Relaxed structures: Fm-3m PbSe(111) on R-3m GeSb2Te4(0001)

2 cells of PbSe(111) on 2 of GeSb2Te4(0001), with [1-10] along [1-210]; the film is strained by −2.0% and −2.0% in the plane and +2.5% along its normal. The learned potential PET-MAD placed the film on the substrate, for up to three pairs of terminations. DFT then relaxed up to 6 Å on each side of the interface, with the rest of the substrate held and the rest of the film rigid, and the same atoms of each slab alone.

The interface (4 Ge, 14 Pb, 8 Sb, 14 Se and 16 Te atoms), relaxed in r2SCAN+rVV10:
56
Lattice="4.2598 0 0 0 7.3783 0 0 0 64.8" pbc="T T F"
Te 0.002 2.46 6.572
Te 2.132 6.149 6.572
Sb 2.136 1.232 8.271
Sb 0.006 4.921 8.271
Te 0.001 0.002 10.281
Te 2.131 3.692 10.281
Ge 0 2.459 11.938
Ge 2.13 6.149 11.938
Te 2.13 1.23 13.627
Te 0 4.919 13.627
Sb 0 0 15.636
Sb 2.13 3.689 15.636
Te 0 2.459 17.335
Te 2.13 6.149 17.335
Te 2.13 1.23 20.291
Te 0 4.919 20.291
Sb 0 0 21.991
Sb 2.13 3.689 21.991
Te 0 2.459 23.999
Te 2.13 6.149 23.999
Ge 2.13 1.23 25.688
Ge 0 4.919 25.688
Te 2.129 3.704 27.367
Te 4.259 7.372 27.387
Sb 4.258 2.486 29.315
Sb 2.129 6.145 29.432
Te 2.128 1.285 31.061
Te 4.259 4.881 31.124
Pb 4.257 0.094 33.516
Se 4.258 2.49 34.91
Se 2.128 6.099 34.851
Pb 2.128 1.292 36.607
Pb 4.257 4.918 36.794
Se 2.128 3.688 38.5
Se 4.257 7.351 38.547
Pb 4.258 2.45 40.324
Pb 2.128 6.139 40.324
Se 2.128 1.22 42.142
Se 4.258 4.91 42.142
Pb 2.128 3.68 43.961
Pb 4.258 7.369 43.961
Se 4.258 2.45 45.78
Se 2.128 6.139 45.78
Pb 2.128 1.22 47.599
Pb 4.258 4.91 47.599
Se 2.128 3.68 49.418
Se 4.258 7.369 49.418
Pb 4.258 2.45 51.236
Pb 2.128 6.139 51.236
Se 2.129 1.264 53.01
Se 0.001 4.868 53.098
Pb 2.133 3.663 54.801
Pb 0.001 7.317 54.979
Se 2.133 6.177 56.676
Se 0.003 2.393 56.82
Pb 2.133 1.091 58.202

The strained slab of Fm-3m PbSe(111) alone (14 Pb and 14 Se atoms), relaxed in r2SCAN+rVV10:
28
Lattice="4.2598 0 0 0 7.3783 0 0 0 38.4" pbc="T T F"
Pb 0 0.116 6.864
Se 2.129 6.146 8.19
Se 4.258 2.445 8.336
Pb 2.128 1.272 10.022
Pb 4.258 4.916 10.209
Se 2.128 3.688 11.892
Se 4.258 7.342 11.971
Pb 4.258 2.442 13.747
Pb 2.128 6.131 13.747
Se 2.128 1.212 15.566
Se 4.258 4.901 15.566
Pb 2.128 3.672 17.384
Pb 4.258 7.361 17.384
Se 4.258 2.442 19.203
Se 2.128 6.131 19.203
Pb 2.128 1.212 21.022
Pb 4.258 4.901 21.022
Se 2.128 3.672 22.841
Se 4.258 7.361 22.841
Pb 4.258 2.442 24.66
Pb 2.128 6.131 24.66
Se 2.129 1.256 26.433
Se 0.001 4.86 26.521
Pb 2.133 3.655 28.224
Pb 0.001 7.309 28.402
Se 2.133 6.169 30.099
Se 0.003 2.385 30.243
Pb 2.133 1.083 31.626
